Relaxed structures: Ni3Lu on amorphous SiO2

The learned potential PET-MAD made the oxide and the electrode by melting and quenching. DFT then relaxed the atoms toward forces of 0.1 eV/Å.

A periodic stack of oxide and electrode (Lu20Ni58O68Si34), relaxed in r2SCAN:
180
Lattice="10.5 0 0 0 10.5 0 0 0 25.8319" pbc="T T T"
Si 5.864 1.576 0.019
O 4.48 2.385 0.108
O 2.206 6.107 0.13
Si 2.659 7.672 0.105
O 5.462 0.007 0.218
O 8.74 3.806 0.262
O 6.823 8.291 0.347
O 9.105 9.691 0.575
Si 5.375 8.955 0.693
Si 3.144 2.979 0.759
O 7.005 1.941 1.115
O 9.118 7.196 1.243
Si 8.169 8.534 1.206
O 2.145 8.587 1.339
Si 8.387 2.739 1.46
O 2.39 1.853 1.631
O 9.6 1.667 1.728
O 3.603 4.17 1.753
O 5.135 8.891 2.305
Si 9.416 6.553 2.671
O 7.674 8.807 2.733
O 0.456 9.869 2.735
O 10.436 5.233 2.779
Si 1.98 9.231 2.831
O 8.089 3.507 2.867
Si 10.179 0.793 2.994
Si 2.352 1.608 3.234
Si 4.053 4.057 3.294
O 2.839 0.043 3.352
O 5.559 3.537 3.418
O 8.032 6.294 3.482
Si 6.219 8.958 3.521
O 0.81 1.714 3.745
O 10.321 7.328 3.833
O 2.509 7.995 3.772
O 3.943 5.573 3.853
O 8.97 0.55 4.009
O 3.171 2.823 3.966
Si 7.011 3.5 4.091
O 6.336 10.454 4.132
Si 0.309 5.808 4.301
Si 3.032 6.699 4.589
O 5.806 7.97 4.735
Si 7.593 0.624 4.874
O 7.271 2.202 5.011
O 1.731 5.776 4.989
Si 8.132 5.937 5.079
O 7.097 4.71 5.166
O 9.675 5.193 5.305
O 3.699 7.126 5.994
O 8.039 0.073 6.316
O 8.238 6.996 6.252
Si 5.169 8.008 6.38
Lu 9.636 1.74 6.886
Lu 9.633 5.524 7.667
Lu 8.045 8.71 7.702
Ni 5.364 9.642 7.796
Lu 3.603 2.808 7.851
Ni 0.333 9.63 7.919
Ni 7.013 0.919 8.073
Lu 2.901 6.244 8.159
Ni 1.142 3.631 8.287
Ni 1.145 1.197 8.355
Ni 5.582 7.346 8.444
Ni 6.083 3.148 8.743
Ni 8.407 3.084 8.669
Ni 7.104 5.316 8.738
Ni 0.822 7.602 8.738
Ni 9.311 0.561 9.134
Ni 4.926 1.031 9.164
Lu 2.927 9.633 9.274
Ni 4.856 5.155 9.48
Ni 0.592 5.447 9.801
Ni 9.352 7.237 9.913
Ni 2.69 1.806 9.989
Ni 8.848 4.798 10.196
Ni 0.161 9.394 10.234
Ni 5.665 9.403 10.18
Ni 2.55 4.246 10.26
Lu 0.062 2.528 10.449
Ni 4.205 7.399 10.408
Ni 8.112 9.346 10.373
Lu 7.237 1.502 10.607
Ni 4.602 2.983 10.609
Ni 6.62 4.156 10.926
Lu 6.92 6.876 10.964
Ni 4.282 0.699 11.435
Lu 1.528 7.259 11.432
Ni 1.802 0.27 11.601
Ni 9.608 0.253 11.827
Ni 9.388 6.007 12.048
Ni 0.767 4.487 12.1
Ni 9.411 8.369 12.091
Ni 3.718 8.96 12.132
Ni 2.729 2.658 12.24
Lu 4.176 5.385 12.161
Ni 8.596 3.57 12.286
Lu 6.418 9.627 12.746
Ni 6.987 5.152 13.139
Ni 8.145 1.414 13.17
Lu 5.595 2.551 13.203
Ni 3.285 0.501 13.639
Lu 0.337 2.285 13.708
Ni 0.108 7.023 13.823
Ni 8.142 7.267 13.814
Lu 0.899 9.52 13.752
Ni 2.903 7.485 13.879
Ni 5.71 7.057 14.036
Ni 8.758 9.836 14.03
Ni 9.456 4.841 14.064
Lu 1.874 5.024 14.496
Ni 4.634 9.102 14.596
Ni 3.369 2.67 14.7
Ni 4.878 4.874 14.69
Ni 8.084 2.985 14.848
Ni 6.899 0.775 15.073
Ni 6.951 8.803 15.295
Ni 1.739 0.898 15.558
Ni 9.412 8.286 15.629
Ni 5.781 2.941 15.745
Ni 2.625 9.312 15.681
Lu 7.346 5.48 15.771
Ni 1.321 7.458 15.876
Ni 9.994 6.064 15.966
Ni 10.018 3.742 16.06
Lu 4.469 0.734 16.221
Lu 9.324 0.802 16.177
Ni 1.622 3 16.309
Lu 3.967 6.952 16.263
Ni 3.654 4.158 16.526
Ni 1.514 5.304 16.987
O 3.722 10.048 19.565
O 3.769 2.351 19.698
O 5.101 4.881 19.669
O 5.33 7.658 19.808
O 8.293 0.677 19.856
O 10.342 9.407 20.147
O 6.258 2.569 20.193
Si 4.858 3.4 20.343
Si 4.902 9.169 20.309
O 6.029 10.348 20.329
Si 3.34 0.945 20.388
O 1.74 0.882 20.568
Si 6.931 1.175 20.615
Si 5.316 6.209 20.623
Si 9.012 10.089 20.836
Si 0.781 10.266 21.207
O 6.646 5.87 21.552
O 4.043 6.229 21.64
O 7.937 9.103 21.56
O 4.399 8.895 21.831
O 9.955 0.418 21.927
O 4.103 0.923 21.854
O 4.355 3.689 21.878
O 7.438 1.396 22.147
O 1.562 9.359 22.278
Si 4.031 5.038 22.751
Si 4.487 10.167 22.838
Si 7.288 8.992 23.068
Si 6.692 6.012 23.21
O 6.584 7.602 23.379
O 6.041 10.05 23.36
O 8.729 3.292 23.474
O 2.62 5.064 23.529
Si 7.847 1.945 23.608
O 5.322 5.287 23.74
Si 1.827 9.529 23.864
O 8.622 9.092 23.977
O 3.322 10.209 23.983
O 7.987 5.571 24.099
O 6.447 2.072 24.418
O 1.955 8.09 24.544
O 8.782 1.055 24.58
Si 9.05 4.424 24.599
O 0.099 4.968 24.579
O 0.558 10.238 24.598
Si 1.712 4.966 24.884
Si 9.457 10.141 24.881
O 2.091 3.528 25.516
O 4.252 8.015 25.829

A periodic stack of oxide and electrode (Lu20Ni58O68Si34), relaxed in r2SCAN:
180
Lattice="10.5 0 0 0 10.5 0 0 0 26.4746" pbc="T T T"
O 3.964 1.112 0.076
O 1.581 6.705 0.162
O 3.035 4.517 0.618
O 5.652 9.753 0.831
Si 7.035 8.949 0.929
O 8.281 9.996 0.887
O 10.423 8.566 1.223
Si 4.556 0.309 1.333
Si 0.851 7.263 1.516
O 0.005 0.752 1.716
Si 9.637 9.889 1.759
O 3.307 9.971 1.93
O 2.089 2.367 1.981
Si 2.886 3.8 2.086
O 10.479 6.02 2.112
O 7.008 8.038 2.275
O 5.3 1.284 2.385
Si 0.65 1.929 2.618
O 1.933 7.789 2.608
O 10.317 3.338 2.716
O 4.271 3.553 2.866
O 4.517 7.828 2.925
Si 3.184 8.733 2.97
O 2.007 4.745 3.059
Si 0.393 4.819 3.14
O 9.117 9.763 3.28
Si 5.976 8.193 3.544
Si 4.977 2.289 3.617
O 0.805 1.31 4.126
O 6.053 9.678 4.241
O 9.167 7.376 4.326
O 6.234 2.883 4.449
O 3.032 9.424 4.424
O 3.992 1.488 4.642
O 10.458 5.184 4.647
Si 9.233 8.95 4.643
O 7.909 4.943 4.777
O 6.228 7.463 4.982
Si 9.121 5.974 5.152
O 0.153 9.439 5.304
Si 3.602 0.098 5.398
Si 0.72 0.459 5.484
Si 7.25 3.63 5.477
O 8.096 9.299 5.76
O 8.406 2.563 5.932
Si 6.272 8.995 5.854
O 2.188 0.434 6.238
O 4.79 10.032 6.342
O 10.324 1.113 6.676
O 9.127 6.359 6.722
O 6.609 4.092 6.91
Si 8.969 1.946 7.385
Lu 8.57 8.41 7.779
Ni 6.044 8.086 7.981
Ni 5.915 0.036 8.116
Ni 5.932 5.588 8.128
Lu 8.625 5.023 8.368
Lu 5.808 2.852 8.537
Lu 1.075 0.825 8.6
Ni 1.744 3.866 8.993
Ni 8.061 0.926 9.126
Ni 3.648 10.274 9.229
Ni 9.753 2.764 9.275
Ni 3.291 2.164 9.511
Ni 3.957 4.647 9.499
Lu 2.119 6.599 9.481
Ni 4.998 6.855 9.694
Ni 7.353 6.876 9.66
Ni 9.913 7.155 9.923
Ni 9.464 9.58 10.016
Ni 1.314 8.99 10.087
Ni 0.007 4.851 10.242
Ni 5.274 1.149 10.378
Lu 6.355 9.352 10.42
Ni 6.141 4.897 10.544
Ni 3.737 8.476 10.693
Ni 1.184 2.679 10.825
Ni 10.035 1.1 10.982
Ni 8.345 5.508 11.382
Ni 8.425 8.032 11.46
Lu 2.582 0.362 11.587
Ni 1.956 4.806 11.642
Lu 7.675 2.655 11.7
Ni 3.94 6.242 11.662
Lu 4.25 3.277 11.78
Ni 6.236 7.046 11.813
Ni 8.292 10.387 12.036
Ni 0.069 9.358 12.194
Ni 10.128 3.739 12.338
Ni 2.218 7.949 12.336
Lu 0.022 6.628 12.496
Ni 5.791 0.612 12.602
Ni 1.952 2.748 13.056
Ni 2.873 5.669 13.617
Lu 4.449 8.612 13.624
Lu 10.289 1.197 13.679
Lu 5.981 5.283 13.721
Ni 3.813 1.188 13.829
Ni 8.662 5.068 13.778
Lu 7.677 8.363 13.934
Ni 1.895 9.952 13.912
Ni 7.646 0.894 14.058
Ni 5.846 2.572 14.089
Ni 3.608 3.629 14.577
Ni 10.138 9.02 14.562
Ni 8.524 2.961 14.774
Lu 0.616 4.306 14.788
Ni 5.68 0.237 15.038
Ni 9.679 6.647 15.195
Lu 1.795 7.573 15.182
Ni 2.045 1.775 15.256
Ni 3.822 5.723 15.79
Ni 3.38 10.221 15.836
Ni 4.412 1.969 16.059
Ni 5.524 4.099 16.104
Ni 6.022 6.552 16.1
Ni 0.9 10.364 16.105
Ni 6.832 2.058 16.224
Ni 6.171 8.882 16.21
Ni 10.298 2.263 16.362
Lu 8.575 10.463 16.435
Ni 8.12 7.708 16.503
Ni 4.092 7.987 16.568
Lu 8.109 4.86 16.861
Ni 10.428 8.275 16.871
Ni 0.219 5.792 17.154
Lu 2.69 3.635 17.26
Ni 2.378 6.51 17.488
Ni 2.224 8.958 17.487
Lu 5.073 0.267 17.824
O 0.995 2.35 17.904
Si 10.266 5.235 19.227
O 8.484 5.293 19.305
Si 0.963 2.501 19.487
O 2.605 2.928 19.702
O 4.935 1.447 19.985
O 0.069 3.75 19.957
O 6.011 6.502 20.016
O 0.641 1.14 20.286
O 0.234 8.936 20.268
Si 7.597 6.153 20.389
Si 3.988 2.797 20.507
O 4.771 4.183 20.502
O 0.199 6.252 20.5
O 8.453 7.476 20.768
Si 10.071 7.631 21.021
Si 0.412 10.306 21.145
Si 5.485 5.469 21.207
Si 4.941 0.898 21.587
O 7.056 5.196 21.658
O 4.261 9.955 21.757
O 3.894 2.12 21.992
O 9.496 10.372 21.981
O 1.667 10.125 22.171
O 6.358 1.006 22.337
O 4.494 5.979 22.374
O 10.249 7.998 22.631
Si 3.052 9.648 22.841
O 3.069 8.07 23.183
Si 9.377 9.268 23.206
O 0.143 2.332 23.501
O 7.952 8.581 23.532
Si 4.102 6.904 23.664
Si 6.54 1.1 23.976
O 5.481 7.631 24.113
O 3.4 0.007 24.166
O 8.034 1.659 24.312
O 9.848 10.253 24.441
Si 9.648 1.395 24.482
O 5.248 1.956 24.482
Si 6.708 8.572 24.572
O 6.29 10.138 24.615
O 2.553 2.375 24.786
Si 1.02 2.885 24.825
O 3.391 6.009 24.831
Si 3.792 1.364 24.981
O 1.195 4.469 25.179
O 10.425 2.069 25.793
Si 2.312 5.427 25.93
O 7.149 8.068 26.043

A periodic stack of oxide and electrode (Lu20Ni58O68Si34), relaxed in r2SCAN:
180
Lattice="10.5 0 0 0 10.5 0 0 0 26.8114" pbc="T T T"
O 0.741 2.029 0.043
Si 1.55 9.495 0.172
O 1.449 5.479 0.305
Si 0.344 6.67 0.451
O 1.127 8.052 0.707
Si 4.014 2.906 0.946
O 3.871 4.535 0.86
O 6.353 8.444 1.012
O 1.669 0.002 1.431
Si 1.306 1.583 1.51
O 5.341 2.35 1.677
O 2.692 2.382 1.747
O 9.791 6.545 1.673
O 6.995 0.22 2.266
Si 6.775 9.09 2.439
O 0.153 1.795 2.644
Si 6.139 1.513 2.804
O 8.171 8.336 2.928
Si 9.275 7.125 3.102
O 5.493 8.935 3.44
O 7.092 2.596 3.568
O 5.128 0.951 3.921
O 8.559 5.874 3.863
O 0.108 7.471 4.014
Si 10.393 2.199 4.2
O 10.241 3.809 4.226
Si 4.774 9.97 4.517
O 3.108 10.085 4.61
O 1.224 1.658 4.946
Si 9.273 4.901 4.942
O 9 1.694 5.019
Si 7.567 2.602 5.111
O 2.193 5.91 5.053
Si 0.846 6.782 5.331
Si 2.354 0.664 5.576
O 8.091 4.057 5.703
O 4.085 4.047 5.814
O 10.176 5.79 5.936
O 5.337 9.644 5.963
O 6.306 2.371 6.139
Si 3.308 5.454 6.213
O 3.512 1.583 6.262
O 1.203 7.882 6.436
O 4.364 6.621 6.457
Si 4.665 2.753 6.697
O 1.403 10.375 6.675
Lu 5.115 8.238 7.47
O 2.381 5.156 7.555
Si 1.629 8.943 7.626
Lu 9.88 0.495 7.986
Lu 7.315 3.613 8.375
Lu 2.095 3.194 8.516
Ni 4.131 0.575 8.621
Ni 4.687 2.955 8.896
Ni 7.16 10.302 8.936
Ni 9.989 2.93 9.011
Ni 9.54 5.224 9.236
Ni 1.846 0.447 9.305
Lu 1.954 6.367 9.336
Ni 3.053 8.81 9.257
Ni 0.555 8.997 9.536
Ni 9.309 7.474 9.6
Ni 5.168 4.97 9.776
Ni 7.054 8.246 9.807
Ni 5.911 1.356 9.932
Ni 8.219 1.621 10.046
Ni 4.914 7.156 9.97
Ni 7.35 5.884 10.348
Ni 5.02 9.574 10.265
Ni 8.995 9.759 10.278
Ni 0.748 4.273 10.681
Ni 3.198 4.208 10.841
Ni 8.824 3.794 10.923
Lu 3.528 1.419 11.151
Lu 0.223 1.456 11.154
Ni 9.742 5.987 11.441
Ni 1.951 9.616 11.432
Lu 6.292 3.428 11.637
Ni 3.493 7.858 11.611
Ni 8.364 7.829 11.761
Ni 5.982 7.758 11.905
Lu 6.885 10.278 11.998
Ni 4.657 5.701 12.255
Ni 8.432 1.851 12.512
Ni 1.747 3.121 12.497
Lu 1.847 6.15 12.826
Ni 4.048 9.886 12.753
Ni 3.895 3.509 12.97
Lu 10.075 9.44 13.025
Ni 1.991 0.691 13.315
Lu 9.937 4.003 13.402
Lu 7.366 5.949 13.463
Ni 9.783 6.817 13.632
Ni 2.131 8.74 13.738
Ni 7.597 8.573 14.036
Lu 4.71 7.752 14.236
Lu 5.153 1.496 14.308
Ni 5.612 4.302 14.287
Ni 7.644 3.005 14.428
Ni 7.775 0.53 14.47
Ni 9.863 1.573 14.512
Ni 3.435 5.082 14.643
Lu 2.047 2.614 15.252
Ni 0.49 7.779 15.321
Ni 3.357 10.092 15.269
Ni 0.863 10.333 15.261
Ni 0.835 5.309 15.439
Ni 6.14 9.769 15.661
Ni 9.081 6.236 15.839
Ni 2.696 7.02 15.875
Ni 9.44 3.708 16.025
Ni 7.17 4.82 15.995
Ni 6.858 7.333 15.973
Ni 4.753 3.463 16.314
Ni 4.977 5.918 16.251
Lu 9.043 9.356 16.302
Ni 4.415 1.075 16.767
Ni 10.032 1.329 16.924
Ni 2.815 4.862 16.877
Ni 1.819 8.934 16.852
Ni 2.009 0.739 17.137
Lu 7.132 2.063 17.051
Lu 4.433 8.641 17.349
Ni 0.844 3.57 17.377
Ni 3.086 2.735 17.783
Lu 0.749 6.522 17.783
O 6.652 2.226 19.057
Si 9.855 1.072 19.159
O 10.445 2.602 19.635
O 0.35 10.335 19.798
O 8.567 0.917 20.22
O 0.573 7.551 20.152
Si 7.008 1.394 20.356
O 1.009 4.937 20.396
O 6.06 0.026 20.471
Si 0.397 9.118 20.837
Si 0.266 3.517 20.894
Si 1.108 6.356 21.197
O 2.609 6.784 21.627
O 4.343 8.794 21.625
O 9.496 9.021 21.619
O 6.749 2.159 21.815
O 9.507 4.049 21.816
O 1.689 9.193 21.842
Si 5.619 9.779 21.841
O 1.199 2.656 21.91
Si 2.96 8.252 22.275
O 6.901 8.904 22.344
O 0.17 6.263 22.51
Si 8.443 9.104 22.827
O 5.174 0.42 22.919
Si 9.907 4.948 23.125
Si 5.929 1.854 23.184
Si 1.134 2.654 23.529
O 8.544 0.02 23.593
O 4.958 3.065 23.676
O 8.843 7.976 23.884
O 3.093 8.105 23.879
O 0.495 4.089 23.974
O 2.587 2.33 24.087
O 8.687 5.412 24.07
O 0.242 1.505 24.202
O 6.797 1.638 24.535
Si 3.784 3.112 24.796
Si 8.717 6.794 24.946
Si 7.868 0.537 24.977
O 3.229 4.593 25.158
O 5.253 8.46 25.337
Si 3.678 8.192 25.39
Si 10.482 1.117 25.744
O 7.365 9.765 25.816
O 10.029 6.734 25.874
O 7.407 7.065 25.851
O 8.903 1.28 25.961
O 0.42 10.072 25.974
O 4.119 2.384 26.213
Si 6.591 8.423 26.228
O 2.949 9.398 26.18
O 3.489 6.86 26.276
Si 2.989 5.366 26.574

A periodic stack of oxide and electrode (Lu20Ni58O68Si34), relaxed in r2SCAN:
180
Lattice="10.5 0 0 0 10.5 0 0 0 26.14" pbc="T T T"
Si 7.351 3.986 0.077
O 6.1 4.999 0.144
O 3.417 8.652 0.131
O 0.117 2.773 0.544
Si 4.597 5.323 0.659
O 6.918 2.612 0.808
O 8.639 4.549 0.874
O 2.639 2.164 1.048
O 8.265 8.999 1.05
O 0.606 5.251 1.313
Si 10.067 4.023 1.402
O 4.493 6.704 1.492
Si 3.422 7.913 1.597
O 4.138 4.181 1.694
O 1.933 7.382 1.942
Si 3.632 2.736 2.174
O 4.939 1.774 2.295
Si 6.459 2.317 2.315
Si 0.692 6.475 2.373
O 9.806 7.308 2.378
Si 9.035 8.729 2.441
O 3.814 8.895 2.794
O 10.176 9.852 2.753
O 7.506 1.21 2.921
O 9.962 3.631 2.989
O 6.522 3.633 3.313
O 2.902 2.883 3.599
O 7.932 8.893 3.609
O 0.842 5.733 3.828
O 1.232 0.987 4.067
Si 0.186 10.294 4.227
Si 0.043 4.402 4.299
Si 4.207 8.974 4.367
Si 7.953 1.108 4.461
O 4.396 0.064 4.622
O 5.586 8.159 4.582
O 7.79 6.635 4.725
Si 2.045 2.195 4.795
Si 7.181 8.127 4.844
Si 6.605 3.436 4.936
O 9.327 0.421 4.97
O 7.999 2.587 5.13
O 0.681 9.052 5.098
O 0.92 3.363 5.219
O 6.812 0.398 5.367
O 5.353 2.508 5.366
O 9.402 4.745 5.387
O 3.094 8.396 5.381
Si 5.248 0.911 5.689
O 6.733 4.705 5.923
Si 8.179 5.717 6.016
O 2.804 1.74 6.093
Si 1.733 8.56 6.341
O 7.556 8.687 6.304
O 4.981 0.51 7.211
Lu 8.322 10.466 7.233
Lu 10.194 3.637 7.457
Ni 0.948 7.148 7.896
Ni 8.898 6.053 7.977
Lu 3.004 1 8.056
Ni 7.135 7.831 8.064
Ni 0.776 9.764 8.06
Lu 6.204 5.225 8.207
Ni 9.521 8.256 8.269
Ni 4.843 7.89 8.444
Ni 6.183 1.351 8.461
Ni 2.678 8.548 8.572
Ni 0.387 1.377 8.998
Ni 4.123 3.385 9.001
Ni 1.786 3.501 9.059
Ni 8.498 1.908 9.292
Ni 0.153 5.498 9.427
Ni 8.437 4.363 9.539
Ni 9.343 10.137 9.594
Lu 3.054 5.893 9.681
Ni 6.49 3.135 9.789
Ni 5.979 7.189 10.232
Lu 6.35 9.952 10.276
Ni 10.31 3.245 10.352
Ni 4.779 1.703 10.545
Lu 8.62 7.353 10.46
Ni 3.906 8.271 10.643
Lu 1.123 9.227 10.778
Ni 4.735 4.024 11.08
Ni 6.847 5.205 11.156
Ni 9.986 1.138 11.25
Lu 2.182 2.326 11.339
Ni 3.552 10.424 11.323
Ni 1.247 4.919 11.445
Ni 9.382 4.971 11.586
Ni 8.604 9.807 11.783
Lu 7.73 2.655 12.055
Ni 4.858 6.445 12.18
Ni 2.495 6.92 12.201
Ni 0.098 6.988 12.202
Ni 6.87 8.087 12.409
Ni 3.213 4.625 12.746
Ni 10.409 3.084 12.794
Ni 5.613 4.485 13.115
Ni 2.273 0.394 13.272
Lu 4.684 1.812 13.402
Lu 4.564 8.892 13.385
Lu 8.01 5.949 13.486
Ni 9.08 8.441 13.589
Ni 7.128 10.206 13.572
Lu 9.7 0.756 13.901
Lu 0.774 5.205 14.06
Ni 2.106 2.617 14.238
Lu 1.39 8.505 14.177
Ni 3.289 6.383 14.479
Ni 7.094 1.831 14.728
Ni 8.747 3.588 14.712
Ni 5.623 6.359 14.715
Ni 3.962 4.041 14.914
Ni 6.371 3.99 15.132
Ni 3.461 0.121 15.447
Ni 5.741 0.002 15.464
Ni 1.167 0.618 15.513
Ni 0.242 2.831 15.604
Ni 9.739 7.104 15.582
Lu 7.191 8.299 15.688
Ni 3.927 8.199 15.848
Ni 10.044 9.381 15.941
Ni 8.133 0.244 16.006
Ni 5.04 2.206 16.002
Ni 7.846 5.64 15.957
Ni 2.013 4.466 16.174
Ni 1.643 6.797 16.247
Ni 10.111 4.937 16.38
Ni 1.891 9.212 16.623
Lu 4.737 5.322 16.974
Lu 2.592 2.112 17.111
Lu 7.768 3.195 17.189
O 6.399 4.63 18.314
Si 3.448 4.069 19.321
O 2.34 2.575 19.388
O 7.605 3.05 19.817
Si 6.331 4.189 19.857
O 10.246 3.401 20.141
O 4.836 3.642 20.22
O 2.24 4.749 20.306
Si 1.359 3.387 20.47
O 9.243 1.089 20.823
Si 8.911 2.675 20.752
O 6.668 5.394 20.893
O 0.115 9.25 20.946
O 8.607 7.168 20.956
Si 9.658 8.137 21.708
Si 7.454 6.42 21.85
Si 9.867 10.473 21.802
O 1.419 2.86 22.012
O 8.456 3.114 22.224
O 8.813 9.377 22.445
O 6.555 7.574 22.561
O 10.448 7.211 22.774
O 8.156 5.589 23.044
O 0.188 0.611 23.057
O 2.294 4.967 23.226
Si 1.319 3.692 23.399
Si 8.697 4.128 23.454
O 10.285 4.13 23.72
O 4.805 9.33 23.838
O 3.116 7.352 23.898
Si 6.16 8.364 23.919
Si 0.213 7.524 24.348
O 0.976 8.952 24.378
Si 2.545 5.959 24.46
Si 0.368 10.43 24.541
O 1.892 2.984 24.724
O 7.823 3.642 24.713
O 7.264 9.201 24.698
Si 4.058 8.259 24.838
O 1.083 6.369 25.044
O 5.447 7.367 25.017
O 9.34 7.69 25.183
O 9.445 10.364 25.289
O 1.353 0.684 25.538
O 3.512 5.343 25.589
Si 8.561 9.056 25.612
Si 1.502 2.185 26.069

A periodic stack of oxide and electrode (Lu20Ni58O68Si34), relaxed in r2SCAN:
180
Lattice="10.5 0 0 0 10.5 0 0 0 26.8756" pbc="T T T"
Si 0.706 5.467 0.076
O 1.327 1.28 0.312
Si 0.345 2.583 0.459
O 7.144 9.393 0.582
O 4.87 7.52 0.712
O 0.796 4.06 0.897
O 0.847 9.245 0.871
Si 5.491 4.562 1.157
O 0.488 6.632 1.168
O 6.809 5.563 1.39
O 9.686 2.153 1.527
O 4.109 5.293 1.62
Si 1.113 7.955 1.829
Si 4.11 6.899 1.996
O 2.661 7.601 2.119
Si 7.444 9.411 2.171
O 8.981 9.925 2.312
O 6.019 3.566 2.376
Si 7.174 4.698 2.747
O 8.661 4.149 2.85
O 7.335 7.99 2.933
Si 9.413 2.751 2.999
O 6.384 10.4 2.958
O 0.366 8.328 3.233
O 4.902 7.179 3.374
Si 10.065 9.707 3.501
O 0.68 0.396 3.691
O 0.336 3.007 3.735
O 8.603 1.725 3.966
O 6.901 5.594 4.042
Si 6.418 7.153 4
O 4.652 1.593 4.194
Si 5.668 0.349 4.321
Si 0.797 1.739 4.62
O 9.165 9.781 4.869
O 4.789 9.704 5.077
O 2.235 2.057 5.171
Si 8.721 0.786 5.349
O 6.865 0.883 5.414
Si 3.807 2.118 5.481
O 6.614 7.645 5.5
O 10.225 1.539 5.875
O 4.304 3.521 5.987
O 3.908 0.973 6.715
Si 4.28 9.746 6.674
O 8.431 0.526 7.025
Si 6.837 1.038 7.24
O 5.942 10.052 7.338
Lu 6.589 7.937 7.508
Lu 4.711 4.602 7.67
Ni 3.9 7.648 7.814
Ni 2.353 9.25 8.041
Lu 9.663 1.974 8.202
Ni 8.413 4.697 8.155
Ni 2.436 5.83 8.333
Ni 0.341 4.503 8.492
Lu 10.352 7.256 8.457
Ni 6.898 2.782 8.568
Lu 2.876 1.194 8.781
Ni 5.569 0.451 9.108
Ni 2.541 3.721 9.283
Ni 6.554 4.976 9.575
Ni 5.223 6.941 9.621
Ni 0.64 9.532 9.632
Ni 4.149 9.149 9.682
Ni 7.75 7.141 9.756
Ni 2.268 7.627 9.77
Ni 4.944 2.78 9.95
Ni 8.869 9.184 10.251
Ni 0.614 2.943 10.42
Ni 1.294 5.505 10.38
Lu 9.117 5.023 10.592
Ni 6.353 8.976 10.625
Ni 10.044 0.844 10.688
Lu 7.342 1.117 10.833
Ni 4.503 0.617 11.122
Lu 4.046 5.007 11.148
Ni 0.104 7.463 11.11
Ni 2.807 2.446 11.316
Ni 6.9 3.768 11.577
Ni 6.426 6.272 11.662
Lu 2.324 9.729 11.657
Ni 4.528 7.861 11.814
Ni 9.185 2.786 11.995
Ni 2.295 6.946 12.009
Ni 10.306 9.525 12.222
Ni 4.997 2.497 12.369
Ni 0.759 1.565 12.572
Lu 8.118 8.024 12.622
Lu 1.019 4.325 12.774
Ni 8.869 0.629 13.036
Ni 8.724 5.094 13.238
Ni 3.111 1.209 13.286
Ni 7.045 2.08 13.461
Lu 5.507 10.187 13.538
Ni 3.393 3.605 13.689
Ni 3.529 5.942 13.709
Lu 6.176 4.678 13.94
Ni 5.661 7.443 13.868
Ni 3.307 8.391 13.867
Lu 0.744 7.404 14.01
Ni 1.266 10.281 14.132
Lu 9.359 2.797 14.641
Ni 9.445 9.489 14.584
Ni 4.809 2.14 14.739
Ni 1.567 2.168 14.892
Ni 7.968 6.62 14.961
Ni 7.886 0.644 15.284
Ni 10.014 5.365 15.314
Ni 3.235 0.232 15.449
Ni 1.97 4.636 15.356
Ni 4.39 4.59 15.773
Ni 3.327 6.763 15.822
Ni 6.737 2.603 15.914
Ni 4.55 8.794 15.858
Ni 5.691 6.57 15.986
Ni 1.99 8.707 15.953
Ni 9.802 7.671 16.127
Ni 5.563 0.448 16.154
Lu 7.265 8.789 16.302
Lu 0.211 0.239 16.51
Ni 0.337 3.499 16.768
Lu 3.178 2.578 16.855
Ni 8.808 2.08 17.113
Lu 7.665 4.828 17.1
Lu 1.242 6.275 17.401
Si 10.19 2.754 18.781
O 7.313 4.669 19.087
O 1.457 6.282 19.396
O 0.998 1.951 19.502
O 9.347 3.325 20.086
Si 8.011 4.249 20.457
Si 1.822 6.308 20.937
O 2.245 0.037 21.043
Si 1.204 1.314 21.008
O 10.242 0.532 21.225
O 8.518 5.581 21.229
O 9.369 8.119 21.216
O 2.791 5.014 21.254
O 2.481 7.791 21.273
O 6.983 3.436 21.444
O 1.826 2.543 21.949
O 0.511 6.127 21.88
Si 9.75 9.584 21.885
Si 9.48 6.637 21.965
Si 2.139 9.2 21.992
O 4.41 3.095 22.22
Si 2.917 3.776 22.306
Si 5.993 2.87 22.599
O 0.628 9.171 22.642
O 8.337 9.924 22.577
O 6.393 1.287 22.851
O 3.042 9.407 23.319
Si 7.638 0.504 23.542
O 9.056 6.662 23.534
O 2.701 4.552 23.755
O 8.813 1.565 23.944
O 6.217 3.612 24.011
O 1.987 7.228 24.311
Si 2.39 8.789 24.677
Si 2.754 5.838 24.763
O 7.289 10.247 24.937
O 4.274 6.293 25.145
Si 8.797 6.383 25.112
O 1.242 9.773 25.263
O 7.601 5.307 25.36
O 6.059 8.104 25.37
Si 9.027 1.794 25.53
Si 6.808 3.895 25.478
O 10.249 2.803 25.832
O 10.069 5.697 25.835
O 8.549 7.87 25.759
O 3.522 8.739 25.818
Si 7.325 8.935 25.91
O 7.691 2.614 26.013
Si 4.68 7.626 25.993
O 9.576 0.383 26.244
O 2.119 5.46 26.189
O 5.553 4.002 26.528
Si 0.621 10.395 26.625
